Relaxed point defects in Li2SiTe2Se (Cmc21)

Each is one defect in a periodic cell, named by the atoms that it adds and removes. Nearby atoms may have rearranged, and its site needn't be the most stable one. Unless it was free, the lattice is the bulk crystal's, which may come from another functional.

Te in place of one Li atom (Li15Se8Si8Te17, charge +1), loosely relaxed in r2SCAN:
48
Lattice="0 -7.5286 6.5014 0 -7.5286 -6.5014 13.5077 0 0" pbc="T T T"
Se 13.497 -10.207 -4.127
Te 8.781 -9.718 -4.098
Se 6.582 -6.433 -4.131
Te 11.42 -5.874 -4.103
Te 4.67 -9.808 -3.793
Li 2.103 -8.701 -3.677
Li 11.368 -8.655 -3.712
Te 2.041 -5.87 -3.666
Li 8.752 -5.092 -3.498
Si 6.758 -8.619 -3.274
Si 13.395 -4.702 -3.323
Li 4.674 -4.875 -3.112
Se 12.902 -4.417 -1.019
Te 4.561 -12.935 -0.893
Se 0.225 -12.468 -0.942
Te 11.4 -9.308 -0.944
Se 6.891 -8.606 -0.887
Se 6.784 -1.107 -0.853
Te 2.189 -9.278 -0.782
Te 9.068 -5.402 -0.759
Te 8.668 -12.716 -0.593
Te 2.136 -1.468 -0.597
Te 11.41 -1.142 -0.474
Li 11.394 -13.483 -0.391
Te 4.839 -5.356 -0.421
Li 8.951 -2.612 -0.433
Te 1.215 -6.699 -0.255
Li 4.975 -10.247 -0.235
Si 13.483 -10.275 -0.108
Li 11.543 -6.676 -0.094
Li 4.762 -2.603 -0.052
Si 6.635 -13.972 -0.035
Li 8.848 -10.035 0.025
Si 6.991 -6.424 0.004
Si 13.452 -2.404 -0.008
Li 2.191 -13.868 0.127
Se 0.005 -10.079 2.278
Se 7.028 -6.492 2.405
Te 2.014 -6.089 2.412
Te 4.771 -9.774 2.496
Te 11.34 -6.001 2.598
Li 4.855 -5.078 2.638
Te 8.916 -9.865 2.747
Li 2.209 -8.863 3.164
Si 13.423 -4.886 3.175
Li 8.854 -4.81 3.213
Si 6.835 -8.652 3.265
Li 11.41 -8.704 3.26

Te in place of one Li atom (Li15Se8Si8Te17, charge -1), relaxed in r2SCAN:
48
Lattice="0 -7.5286 6.5014 0 -7.5286 -6.5014 13.5077 0 0" pbc="T T T"
Se 13.217 -10.032 -4.182
Se 6.739 -6.434 -4.104
Te 4.713 -9.764 -4.049
Li 1.987 -8.724 -4.006
Te 2.137 -5.984 -4.006
Te 8.833 -9.78 -3.923
Te 11.478 -5.916 -3.796
Li 8.831 -4.999 -3.358
Si 6.741 -8.636 -3.277
Li 11.28 -8.603 -3.214
Li 4.642 -5.054 -3.202
Si 0.114 -4.821 -3.23
Te 2.177 -9.771 -1.306
Te 11.3 -1.533 -0.967
Se 6.712 -8.622 -0.885
Se 0.405 -4.601 -0.893
Te 4.743 -12.789 -0.766
Se 13.056 -12.323 -0.816
Se 6.784 -1.095 -0.84
Te 8.951 -5.446 -0.659
Te 8.865 -12.83 -0.638
Te 11.449 -8.938 -0.497
Te 4.677 -5.314 -0.481
Te 1.945 -1.19 -0.535
Li 4.557 -2.489 -0.411
Li 1.882 -13.471 -0.295
Li 8.83 -10.061 -0.254
Li 8.85 -2.678 -0.189
Li 12.325 -6.42 -0.079
Si 13.379 -2.488 -0.094
Li 11.277 -14.027 0.017
Si 6.765 -13.943 -0.016
Si 0.079 -10.109 0.021
Li 4.676 -10.067 -0.017
Si 6.801 -6.403 -0.02
Te 1.703 -7.575 0.577
Se 0.234 -10.186 2.392
Se 6.823 -6.508 2.4
Te 11.4 -5.937 2.431
Te 8.796 -9.84 2.541
Te 4.657 -9.831 2.734
Li 11.523 -8.737 2.702
Te 2 -5.603 2.793
Li 4.821 -4.951 2.906
Li 8.863 -5.011 3.118
Li 2.173 -8.529 3.162
Si 6.772 -8.678 3.269
Si 13.281 -4.665 3.332

Te in place of one Si atom (Li16Se8Si7Te17, charge +2), loosely relaxed in r2SCAN:
48
Lattice="0 -7.5286 6.5014 0 -7.5286 -6.5014 13.5077 0 0" pbc="T T T"
Te 2.562 -5.652 -4.665
Te 10.898 -5.653 -4.681
Li 2.243 -8.544 -4.125
Li 11.258 -8.518 -4.059
Se 6.741 -6.518 -3.854
Te 8.8 -9.873 -3.655
Te 4.716 -9.888 -3.625
Te 13.5 -5.038 -3.407
Li 4.813 -4.884 -3.16
Li 8.677 -4.919 -3.124
Si 6.759 -8.691 -2.997
Te 2.114 -8.966 -1.088
Te 11.415 -8.934 -1.053
Se 13.493 -12.249 -0.974
Li 1.988 -13.957 -0.934
Te 11.428 -1.78 -0.779
Te 2.085 -1.714 -0.693
Se 6.736 -1.153 -0.663
Se 6.772 -8.605 -0.618
Se 0.045 -5.104 -0.638
Te 4.701 -5.251 -0.479
Te 8.845 -5.258 -0.448
Te 4.704 -12.807 -0.306
Te 8.791 -12.814 -0.301
Si 0.01 -9.983 -0.317
Li 4.57 -9.878 -0.051
Li 2.227 -6.427 -0.079
Li 8.965 -9.879 -0.022
Li 11.357 -6.394 -0.047
Si 0.003 -2.85 -0.014
Li 4.656 -2.569 0.104
Li 8.842 -2.558 0.065
Si 6.767 -6.396 0.194
Si 6.742 -14.114 0.306
Se 0.013 -10.052 2.039
Se 13.477 -2.688 2.311
Se 6.751 -6.376 2.617
Te 2.056 -6.065 2.646
Te 8.781 -9.756 2.74
Te 4.67 -9.724 2.719
Te 11.414 -6.086 2.678
Li 11.439 -8.849 2.993
Li 2.048 -8.813 3.074
Si 13.483 -4.833 3.211
Li 4.585 -5.087 3.267
Li 8.909 -5.067 3.252
Si 6.731 -8.586 3.387
Li 11.507 -6.497 5.578

Te in place of one Si atom (Li16Se8Si7Te17, charge +1, atomic moments summing to 0.6 μB), loosely relaxed in r2SCAN:
48
Lattice="0 -7.5286 6.5014 0 -7.5286 -6.5014 13.5077 0 0" pbc="T T T"
Te 2.375 -5.711 -4.522
Te 11.102 -5.714 -4.542
Li 2.206 -8.564 -4.081
Li 11.301 -8.549 -4.032
Se 6.752 -6.515 -3.9
Te 8.791 -9.881 -3.76
Te 4.731 -9.89 -3.744
Li 4.753 -4.936 -3.257
Li 8.749 -4.953 -3.228
Te 13.494 -4.874 -3.23
Si 6.761 -8.698 -3.071
Te 2.115 -8.871 -1.164
Te 11.389 -8.867 -1.138
Se 13.492 -12.169 -0.934
Li 1.957 -13.98 -0.807
Li 11.527 -14.028 -0.821
Te 11.457 -1.844 -0.768
Se 6.768 -8.627 -0.682
Te 2.058 -1.802 -0.706
Se 6.737 -1.116 -0.726
Te 4.69 -5.275 -0.547
Te 8.835 -5.266 -0.522
Si 0.003 -9.863 -0.364
Se 0.022 -5.239 -0.449
Te 4.679 -12.802 -0.309
Te 8.82 -12.813 -0.321
Li 4.531 -9.889 -0.091
Li 8.986 -9.906 -0.069
Si 0.002 -2.971 0.032
Li 4.68 -2.581 -0.001
Li 8.821 -2.559 -0.027
Li 2.248 -6.441 0.062
Si 6.761 -6.407 0.129
Li 11.292 -6.423 0.06
Si 6.747 -14.054 0.241
Se 0.013 -9.851 1.92
Se 13.486 -2.717 2.341
Se 6.75 -6.374 2.554
Te 4.674 -9.729 2.692
Te 8.8 -9.749 2.704
Te 2.092 -6.072 2.776
Te 11.399 -6.089 2.778
Li 11.466 -8.838 3.01
Li 2.035 -8.817 3.067
Si 6.74 -8.58 3.339
Li 4.624 -5.048 3.342
Li 8.881 -5.042 3.323
Si 13.493 -4.843 3.272

Li in place of one Se atom (Li17Se7Si8Te16, charge +1), loosely relaxed in r2SCAN:
48
Lattice="0 -7.5286 6.5014 0 -7.5286 -6.5014 13.5077 0 0" pbc="T T T"
Se 6.77 -6.38 -4.053
Li 1.956 -8.759 -3.892
Li 11.564 -8.791 -3.9
Te 4.688 -9.713 -3.838
Te 8.806 -9.721 -3.811
Li 4.735 -4.888 -3.3
Li 8.797 -4.87 -3.277
Si 6.745 -8.545 -3.178
Te 1.982 -5.685 -3.241
Te 11.531 -5.696 -3.21
Si 0.002 -4.237 -2.776
Te 2.123 -9.513 -1.084
Te 11.389 -9.524 -1.089
Se 0.006 -12.617 -0.878
Se 6.738 -8.548 -0.782
Se 6.759 -1.13 -0.797
Li 2.603 -6.883 -0.678
Li 10.908 -6.9 -0.656
Te 4.659 -12.862 -0.59
Te 8.879 -12.88 -0.599
Te 4.714 -5.2 -0.552
Si 0.006 -2.662 -0.617
Te 2.074 -1.302 -0.629
Te 11.436 -1.312 -0.626
Te 8.792 -5.219 -0.533
Si 0.004 -10.353 -0.185
Li 8.741 -10.136 -0.16
Li 4.75 -10.129 -0.116
Li 4.61 -2.459 -0.117
Li 8.896 -2.47 -0.095
Si 6.767 -13.987 0.049
Si 6.745 -6.374 0.125
Li 2.115 -13.663 0.333
Li 11.409 -13.672 0.357
Li -0.001 -5.313 0.362
Se 0.02 -2.911 2.093
Te 2.053 -6.041 2.206
Te 11.459 -6.023 2.209
Se 13.503 -9.959 2.258
Se 6.741 -6.405 2.507
Te 4.677 -9.743 2.608
Te 8.817 -9.733 2.577
Li 2.165 -8.633 3.091
Li 11.329 -8.624 3.093
Li 4.582 -5.002 3.125
Li 8.91 -5.013 3.115
Si 0.007 -4.999 3.183
Si 6.749 -8.609 3.302

Li in place of one Se atom (Li17Se7Si8Te16, charge +3), relaxed in r2SCAN:
48
Lattice="0 -7.5286 6.5014 0 -7.5286 -6.5014 13.5077 0 0" pbc="T T T"
Se 6.599 -6.515 -4.126
Te 8.8 -9.774 -4.028
Li 4.61 -4.81 -4.026
Se 13.321 -9.944 -3.853
Si 13.485 -4.912 -3.869
Te 4.683 -9.891 -3.824
Li 8.586 -4.93 -3.771
Te 11.334 -5.905 -3.567
Li 2.144 -8.836 -3.515
Te 2.075 -5.984 -3.483
Si 6.75 -8.685 -3.253
Li 11.148 -8.708 -3.18
Se 13.407 -12.406 -0.908
Se 6.73 -8.636 -0.856
Te 4.773 -5.325 -0.931
Te 8.847 -5.318 -0.867
Te 11.365 -1.609 -0.917
Se 6.626 -1.127 -0.903
Te 2 -9.006 -0.807
Te 4.503 -12.93 -0.569
Te 8.677 -12.827 -0.606
Te 2.005 -1.811 -0.589
Li 4.603 -10.193 -0.509
Te 11.306 -9.117 -0.512
Li 11.42 -6.364 -0.404
Li 2.083 -4.857 -0.307
Li 8.705 -2.586 -0.285
Li 11.194 -13.84 -0.054
Si 13.492 -10.175 -0.091
Li 8.704 -10.126 -0.054
Si 6.825 -6.43 -0.056
Si 6.63 -14.051 0.024
Li 4.824 -2.706 -0.004
Li 1.989 -13.865 0.059
Si 13.305 -2.094 0.373
Li 3.718 -7.468 0.68
Se 0.055 -10.201 2.284
Se 6.702 -6.37 2.349
Te 11.31 -5.764 2.331
Te 1.961 -5.72 2.345
Te 4.497 -9.546 2.433
Li 11.322 -8.583 2.445
Te 8.729 -9.719 2.675
Si 6.64 -8.552 3.214
Li 1.977 -8.479 3.2
Li 4.62 -5.02 3.234
Li 8.751 -4.905 3.169
Si 13.355 -4.768 3.197

Li in place of one Se atom (Li17Se7Si8Te16, charge -1), loosely relaxed in r2SCAN:
48
Lattice="0 -7.5286 6.5014 0 -7.5286 -6.5014 13.5077 0 0" pbc="T T T"
Se 6.76 -6.402 -4.17
Te 8.764 -9.715 -4.101
Te 4.585 -9.655 -4.037
Se 0.268 -10.368 -3.924
Li 11.656 -8.956 -3.911
Te 11.525 -5.826 -3.573
Te 1.977 -5.681 -3.518
Li 4.698 -4.937 -3.458
Si 6.71 -8.616 -3.358
Li 8.866 -4.936 -3.423
Li 2.022 -8.643 -3.312
Si 13.436 -4.264 -3.083
Te 11.33 -9.339 -1.109
Se 6.743 -8.623 -0.935
Si 0.053 -3.38 -0.872
Se 6.731 -1.08 -0.924
Li 11.239 -6.635 -0.839
Te 1.973 -1.69 -0.843
Te 4.614 -12.874 -0.734
Te 8.852 -12.84 -0.713
Te 4.715 -5.27 -0.711
Se 0.146 -12.436 -0.563
Te 2.088 -8.983 -0.635
Li 2.078 -6.209 -0.588
Te 8.832 -5.301 -0.65
Te 11.544 -1.77 -0.494
Li 8.874 -2.519 -0.412
Li 4.661 -10.121 -0.278
Li 4.566 -2.499 -0.343
Si 6.743 -13.936 -0.067
Li 8.808 -10.102 -0.141
Si 13.456 -10.119 -0.117
Si 6.753 -6.438 -0.033
Li 11.488 -13.957 0.067
Li 2.154 -14.07 0.227
Li 13.468 -4.864 1.049
Se 13.307 -9.836 2.174
Se 6.744 -6.424 2.358
Te 4.735 -9.778 2.471
Te 2.032 -6.066 2.512
Te 8.891 -9.71 2.573
Te 11.532 -5.916 2.63
Li 2.096 -8.748 2.977
Li 4.562 -4.936 2.957
Li 8.897 -4.923 2.997
Si 6.767 -8.618 3.188
Li 11.321 -8.541 3.395
Si 0.116 -4.835 3.584

Li in place of one Se atom (Li17Se7Si8Te16, charge +2, atomic moments summing to 0.6 μB), loosely relaxed in r2SCAN:
48
Lattice="0 -7.5286 6.5014 0 -7.5286 -6.5014 13.5077 0 0" pbc="T T T"
Te 4.746 -9.916 -3.957
Li 11.46 -9.069 -4.028
Li 2.138 -8.962 -4.029
Se 6.788 -6.531 -4.043
Te 8.773 -9.919 -3.949
Li 4.741 -5.007 -3.512
Li 8.75 -4.931 -3.41
Si 6.762 -8.721 -3.228
Te 11.69 -5.563 -2.955
Te 1.774 -5.575 -2.825
Si 13.478 -3.855 -2.642
Te 2.14 -9.496 -1.175
Te 11.363 -9.452 -1.171
Se 13.479 -12.551 -0.89
Se 6.746 -8.69 -0.826
Se 6.737 -1.132 -0.829
Te 4.668 -5.353 -0.672
Te 8.81 -5.348 -0.642
Si 13.489 -2.421 -0.588
Te 2.086 -1.127 -0.565
Te 4.63 -12.87 -0.46
Te 8.818 -12.84 -0.548
Li 11.054 -6.882 -0.472
Te 11.376 -1.15 -0.549
Li 2.52 -6.97 -0.369
Si 13.495 -10.274 -0.276
Li 4.577 -2.538 -0.338
Li 8.882 -2.542 -0.303
Li 4.714 -10.132 -0.076
Li 8.798 -10.108 -0.078
Si 6.74 -6.492 0.012
Si 6.748 -14.032 0.087
Li 0.127 -5.153 0.287
Li 2.041 -13.552 0.4
Li 11.37 -13.549 0.366
Se 0.087 -2.876 2.063
Se 0.019 -9.78 2.199
Te 11.451 -5.914 2.185
Te 2.097 -5.991 2.272
Se 6.727 -6.453 2.416
Te 8.867 -9.74 2.645
Te 4.675 -9.794 2.657
Li 2.212 -8.572 3.129
Li 11.335 -8.487 3.119
Li 8.868 -5.105 3.18
Si 0.017 -4.966 3.168
Si 6.757 -8.626 3.282
Li 4.607 -5.081 3.273

Li in place of one Si atom (Li17Se8Si7Te16, charge -3), relaxed in r2SCAN:
48
Lattice="0 -7.5286 6.5014 0 -7.5286 -6.5014 13.5077 0 0" pbc="T T T"
Se 6.765 -6.601 -4.166
Se 0.007 -10.111 -3.976
Te 8.797 -9.957 -3.979
Te 4.686 -9.935 -3.99
Te 2.221 -5.96 -3.668
Li 11.308 -8.651 -3.584
Li 2.192 -8.615 -3.553
Te 11.285 -5.996 -3.648
Li 4.701 -5.143 -3.604
Li 8.822 -5.128 -3.597
Si 6.746 -8.805 -3.297
Li 13.501 -4.65 -3.219
Se 6.749 -8.698 -0.881
Se 6.758 -1.175 -0.878
Se 13.506 -12.296 -0.789
Te 2.098 -9.016 -0.783
Te 11.398 -9.033 -0.807
Te 4.679 -5.397 -0.804
Te 8.813 -5.383 -0.791
Te 4.685 -12.888 -0.698
Te 8.84 -12.89 -0.692
Se 13.506 -4.68 -0.698
Li 11.521 -6.24 -0.574
Te 2.035 -1.362 -0.552
Li 1.977 -6.232 -0.487
Te 11.47 -1.363 -0.544
Li 4.549 -2.618 -0.32
Li 8.952 -2.61 -0.298
Li 8.909 -10.1 -0.155
Li 4.586 -10.102 -0.14
Si 6.761 -14.031 -0.042
Si 6.748 -6.443 -0.047
Si 13.499 -10.028 0.054
Si 0.002 -2.646 0.133
Li 2.062 -13.743 0.223
Li 11.453 -13.747 0.24
Se 13.49 -9.935 2.298
Se 6.751 -6.527 2.371
Te 2.052 -5.939 2.509
Te 11.457 -5.934 2.488
Te 4.646 -9.857 2.639
Te 8.861 -9.844 2.619
Li 4.649 -5.1 3.076
Li 8.862 -5.12 3.082
Li 1.989 -8.661 3.154
Si 6.753 -8.725 3.22
Li 11.503 -8.641 3.165
Si 13.505 -4.799 3.314

Li in place of one Si atom (Li17Se8Si7Te16, charge -2, atomic moments summing to 0.6 μB), loosely relaxed in r2SCAN:
48
Lattice="0 -7.5286 6.5014 0 -7.5286 -6.5014 13.5077 0 0" pbc="T T T"
Te 2.554 -5.989 -4.168
Se 13.46 -10.191 -4.092
Se 6.816 -6.539 -4.068
Te 8.873 -9.861 -3.955
Te 4.786 -9.953 -3.852
Li 2.201 -8.691 -3.897
Te 11.354 -5.983 -3.745
Li 11.356 -8.607 -3.472
Li 8.905 -5.141 -3.427
Li 4.841 -5.001 -3.356
Li 0.158 -4.755 -3.371
Si 6.829 -8.737 -3.227
Te 1.965 -8.874 -1.034
Se 13.259 -12.223 -0.846
Se 6.779 -8.668 -0.82
Se 0.22 -4.9 -0.796
Te 11.531 -1.573 -0.758
Se 6.677 -1.107 -0.833
Te 8.707 -12.809 -0.73
Te 11.327 -8.932 -0.749
Te 4.583 -5.39 -0.683
Te 8.74 -5.267 -0.703
Li 11.521 -6.17 -0.609
Te 2.08 -1.529 -0.529
Li 1.76 -13.846 -0.372
Te 4.548 -12.827 -0.407
Li 4.481 -9.932 -0.234
Li 8.893 -2.47 -0.236
Li 4.626 -2.622 -0.114
Si 6.695 -13.977 0.049
Li 8.903 -10.098 -0.046
Si 13.459 -9.958 -0.046
Si 6.706 -6.429 -0.014
Si 0.028 -2.837 0.017
Li 11.285 -13.912 0.133
Li 2.043 -6.356 0.158
Se 0.111 -10.005 2.196
Se 6.752 -6.459 2.401
Te 11.442 -6.023 2.418
Te 4.649 -9.79 2.585
Te 8.816 -9.841 2.705
Li 11.57 -8.758 2.942
Te 2.056 -5.977 2.863
Li 8.876 -5.046 2.997
Li 2.04 -8.747 3.194
Si 6.733 -8.663 3.246
Li 4.694 -5.077 3.309
Si 13.401 -4.813 3.3

Si in place of one Se atom (Li16Se7Si9Te16, charge -2), relaxed in r2SCAN:
48
Lattice="0 -7.5286 6.5014 0 -7.5286 -6.5014 13.5077 0 0" pbc="T T T"
Se -0.001 -10.235 -4.118
Se 6.762 -6.429 -4.125
Te 2.054 -5.915 -4.092
Te 11.458 -5.934 -4.102
Te 4.675 -9.744 -3.973
Te 8.83 -9.746 -3.977
Li 2.036 -8.622 -3.556
Li 11.469 -8.633 -3.55
Li 4.571 -5.04 -3.396
Li 8.954 -5.043 -3.386
Si 6.754 -8.637 -3.292
Si 13.502 -4.865 -3.065
Se 6.755 -8.591 -0.891
Se 6.75 -1.073 -0.872
Se 0 -12.327 -0.844
Te 2.082 -9.055 -0.767
Te 11.428 -9.057 -0.767
Si 13.491 -5.067 -0.764
Te 4.691 -12.796 -0.715
Te 8.816 -12.788 -0.721
Te 4.603 -5.306 -0.644
Te 8.918 -5.305 -0.633
Te 2.026 -1.49 -0.583
Te 11.474 -1.491 -0.592
Li 2.04 -13.828 -0.287
Li 11.456 -13.828 -0.304
Li 4.569 -2.521 -0.271
Li 8.93 -2.517 -0.276
Li 4.647 -10.052 -0.174
Li 8.86 -10.046 -0.172
Si 6.758 -6.367 -0.052
Si 13.502 -2.914 -0.061
Si 6.757 -13.916 -0.034
Si 0.002 -10.139 0.021
Li 2.049 -6.4 -0.011
Li 11.446 -6.411 0.018
Se 0.001 -10.171 2.376
Se 6.758 -6.443 2.368
Te 4.67 -9.779 2.582
Te 8.827 -9.784 2.582
Te 11.431 -6.056 2.742
Te 2.084 -6.047 2.722
Li 4.669 -4.962 3.017
Li 8.851 -4.964 3.007
Li 2.029 -8.786 3.211
Li 11.476 -8.799 3.203
Si 6.749 -8.635 3.229
Si 0.004 -4.832 3.285

Si in place of one Se atom (Li16Se7Si9Te16, charge -1, atomic moments summing to 0.4 μB), loosely relaxed in r2SCAN:
48
Lattice="0 -7.5286 6.5014 0 -7.5286 -6.5014 13.5077 0 0" pbc="T T T"
Se -0.001 -10.193 -4.078
Se 6.76 -6.422 -4.127
Te 4.673 -9.737 -3.968
Te 8.832 -9.738 -3.973
Te 2.066 -5.912 -3.99
Te 11.446 -5.92 -4.008
Li 2.062 -8.641 -3.524
Li 11.446 -8.646 -3.524
Li 4.628 -5.005 -3.412
Li 8.894 -5.008 -3.401
Si 6.754 -8.63 -3.292
Si 13.504 -4.792 -3.151
Se 6.756 -8.619 -0.885
Se 6.747 -1.074 -0.872
Se 0.004 -12.37 -0.841
Te 2.096 -9.108 -0.772
Te 11.412 -9.117 -0.778
Si 13.491 -4.965 -0.816
Te 4.688 -12.8 -0.718
Te 8.82 -12.804 -0.725
Te 4.651 -5.322 -0.664
Te 8.865 -5.32 -0.649
Te 2.057 -1.509 -0.592
Te 11.446 -1.521 -0.602
Li 2.086 -13.824 -0.22
Li 11.423 -13.831 -0.243
Li 4.663 -10.076 -0.157
Li 8.843 -10.08 -0.157
Li 4.631 -2.548 -0.241
Li 8.865 -2.543 -0.245
Li 2.069 -6.474 -0.074
Li 11.434 -6.488 -0.055
Si 6.755 -13.926 -0.029
Si 0.002 -10.166 -0.014
Si 6.756 -6.422 -0.025
Si 0 -2.796 0.003
Se 0.001 -10.139 2.346
Se 6.754 -6.449 2.375
Te 4.662 -9.772 2.591
Te 8.833 -9.775 2.589
Te 2.074 -6.008 2.641
Te 11.436 -6.015 2.66
Li 4.673 -4.949 3.023
Li 8.84 -4.949 3.012
Li 2.052 -8.75 3.184
Li 11.454 -8.762 3.177
Si 6.748 -8.64 3.234
Si 0.002 -4.828 3.277

Si in place of one Te atom (Li16Se8Si9Te15, charge -2), relaxed in r2SCAN:
48
Lattice="0 -7.5286 6.5014 0 -7.5286 -6.5014 13.5077 0 0" pbc="T T T"
Te 4.714 -9.941 -4.192
Se 6.821 -6.571 -4.159
Li 4.611 -5.035 -4.158
Se 0.036 -10.118 -3.985
Te 8.858 -9.87 -3.86
Te 11.635 -5.973 -3.761
Li 8.943 -4.957 -3.577
Li 2.234 -8.743 -3.383
Si 2.203 -6.113 -3.425
Si 6.705 -8.781 -3.302
Li 11.429 -8.7 -3.329
Si 0.324 -4.9 -3.16
Te 3.986 -5.512 -1.512
Se 6.622 -8.581 -0.975
Te 8.778 -5.35 -0.853
Se 0.105 -12.419 -0.766
Se 13.463 -4.642 -0.762
Li 4.377 -2.76 -0.757
Se 6.79 -1.175 -0.846
Te 4.723 -12.858 -0.578
Te 8.889 -12.827 -0.599
Te 2.162 -9.129 -0.606
Te 11.512 -9.054 -0.591
Te 11.365 -1.383 -0.557
Te 1.961 -1.254 -0.578
Li 8.764 -9.979 -0.342
Li 1.764 -6.409 -0.316
Li 11.415 -6.204 -0.332
Si 6.457 -6.192 -0.168
Li 4.733 -10.08 -0.072
Li 8.895 -2.688 -0.139
Si 6.832 -14.056 -0.002
Li 11.493 -13.763 0.033
Si 0.075 -10.214 0.1
Si 13.46 -2.51 0.119
Li 2.184 -13.717 0.455
Se 0.026 -10.163 2.467
Te 8.845 -9.707 2.457
Se 6.762 -6.418 2.474
Te 11.493 -5.961 2.543
Te 2.116 -5.93 2.461
Te 4.7 -9.717 2.669
Li 2.075 -8.644 3.116
Li 8.852 -5.077 3.149
Li 11.423 -8.721 3.156
Li 4.701 -5.038 3.2
Si 6.813 -8.557 3.265
Si 0.058 -4.842 3.281

Si in place of one Te atom (Li16Se8Si9Te15, charge -1, atomic moments summing to 0.4 μB), loosely relaxed in r2SCAN:
48
Lattice="0 -7.5286 6.5014 0 -7.5286 -6.5014 13.5077 0 0" pbc="T T T"
Te 4.785 -9.925 -4.209
Se 6.926 -6.562 -4.137
Li 4.828 -4.986 -4.134
Se 0.011 -10.164 -4.009
Te 8.896 -9.858 -3.809
Te 11.596 -5.988 -3.845
Li 2.268 -8.771 -3.663
Si 2.158 -5.986 -3.573
Li 8.959 -4.911 -3.494
Si 6.749 -8.759 -3.265
Li 11.435 -8.709 -3.271
Si 0.182 -4.863 -3.131
Te 3.841 -5.559 -1.652
Se 6.601 -8.582 -0.94
Se 6.776 -1.151 -0.853
Se 0.134 -12.396 -0.778
Te 2.027 -8.941 -0.757
Te 8.733 -5.312 -0.782
Li 4.451 -2.816 -0.828
Se 13.344 -4.743 -0.746
Te 8.886 -12.833 -0.633
Te 11.365 -1.423 -0.598
Te 4.721 -12.837 -0.498
Te 11.427 -9.115 -0.549
Te 1.986 -1.41 -0.541
Li 8.681 -10.043 -0.326
Li 11.282 -6.29 -0.209
Li 11.5 -13.778 -0.078
Li 4.587 -9.972 -0.122
Li 1.765 -6.274 -0.051
Si 6.436 -6.207 -0.117
Li 8.865 -2.651 -0.073
Si 6.848 -14.044 0.022
Si 0.055 -10.182 0.04
Si 13.417 -2.581 0.099
Li 2.189 -13.845 0.3
Se 0.157 -10.183 2.434
Te 8.859 -9.683 2.457
Se 6.772 -6.394 2.468
Te 11.54 -6.02 2.616
Te 2.196 -5.924 2.596
Te 4.722 -9.707 2.67
Li 11.491 -8.789 3.117
Li 8.887 -5.069 3.118
Li 2.151 -8.641 3.188
Si 6.835 -8.535 3.261
Li 4.772 -4.969 3.29
Si 0.089 -4.856 3.304

Si in place of one Li atom (Li15Se8Si9Te16, charge +3), relaxed in r2SCAN:
48
Lattice="0 -7.5286 6.5014 0 -7.5286 -6.5014 13.5077 0 0" pbc="T T T"
Se 0.091 -10.127 -4.105
Se 6.809 -6.526 -4.077
Te 2.144 -5.945 -4.05
Te 4.721 -9.863 -3.872
Te 11.441 -5.95 -3.938
Li 4.74 -5.002 -3.897
Li 2.256 -8.654 -3.752
Te 8.878 -9.814 -3.741
Li 8.804 -4.909 -3.599
Li 11.453 -8.692 -3.462
Si 0.062 -4.908 -3.437
Si 6.777 -8.685 -3.194
Se 0.253 -12.186 -0.954
Te 2.041 -8.696 -0.791
Se 6.704 -8.656 -0.788
Te 4.4 -5.394 -0.826
Te 8.38 -5.116 -0.77
Se 0.189 -4.981 -0.788
Te 11.472 -1.878 -0.782
Se 6.705 -1.133 -0.819
Te 11.369 -9.011 -0.696
Te 2.153 -1.525 -0.65
Te 8.853 -12.913 -0.586
Te 4.673 -12.837 -0.522
Li 11.486 -14.04 -0.304
Li 2.111 -13.881 -0.208
Li 11.133 -6.222 -0.199
Li 8.794 -10.164 -0.116
Li 4.673 -10.058 -0.119
Li 4.67 -2.607 -0.115
Si 6.768 -14.032 0.046
Si 13.456 -10.016 -0.016
Si 2.094 -6.252 -0.001
Si 0.113 -2.681 0.034
Si 6.583 -6.519 0.085
Li 8.765 -2.481 0.054
Se 0.069 -10.174 2.351
Se 6.681 -6.451 2.434
Te 2.094 -6.018 2.536
Te 4.696 -9.807 2.63
Te 8.874 -9.684 2.608
Te 11.406 -5.967 2.634
Li 11.49 -8.731 3.029
Li 2.165 -8.862 3.141
Li 8.76 -4.992 3.178
Si 13.428 -4.75 3.21
Si 6.764 -8.658 3.291
Li 4.787 -4.958 3.303

Si in place of one Li atom (Li15Se8Si9Te16, charge +2, atomic moments summing to 0.6 μB), loosely relaxed in r2SCAN:
48
Lattice="0 -7.5286 6.5014 0 -7.5286 -6.5014 13.5077 0 0" pbc="T T T"
Se 13.452 -10.122 -4.096
Se 6.854 -6.552 -4.098
Te 11.408 -5.823 -4.126
Te 4.762 -9.905 -4.031
Li 4.721 -5.096 -3.945
Te 8.907 -9.842 -3.732
Li 2.198 -8.851 -3.728
Li 11.392 -8.545 -3.471
Te 2.02 -5.991 -3.467
Li 8.823 -4.938 -3.407
Si 6.776 -8.737 -3.239
Si 13.383 -4.739 -3.221
Se 0.324 -12.243 -0.931
Te 4.631 -5.467 -0.911
Te 2.257 -9.004 -0.788
Se 6.732 -8.736 -0.821
Se 13.318 -4.728 -0.812
Se 6.743 -1.17 -0.827
Te 8.794 -12.909 -0.735
Te 11.53 -8.966 -0.696
Si 2.134 -6.336 -0.569
Te 8.646 -5.284 -0.644
Te 11.304 -1.455 -0.645
Te 1.987 -1.398 -0.573
Li 11.558 -13.707 -0.471
Te 4.634 -12.906 -0.505
Li 4.565 -2.597 -0.376
Li 8.9 -10.148 -0.287
Si 6.785 -14.055 0.03
Si 0.081 -10.069 -0.022
Li 11.248 -6.277 0.034
Li 8.795 -2.568 0.04
Si 13.386 -2.517 0.028
Li 4.771 -10.168 0.058
Si 6.689 -6.587 0.067
Li 2.128 -13.845 0.193
Te 2.092 -5.946 2.241
Se 0.15 -10.108 2.383
Se 6.623 -6.512 2.426
Te 8.844 -9.755 2.508
Te 4.651 -9.866 2.777
Te 11.447 -5.986 2.791
Li 8.721 -5.043 3.005
Li 11.457 -8.779 3.087
Li 2.184 -8.619 3.19
Si 0.034 -4.79 3.16
Si 6.773 -8.71 3.284
Li 4.636 -5.013 3.26
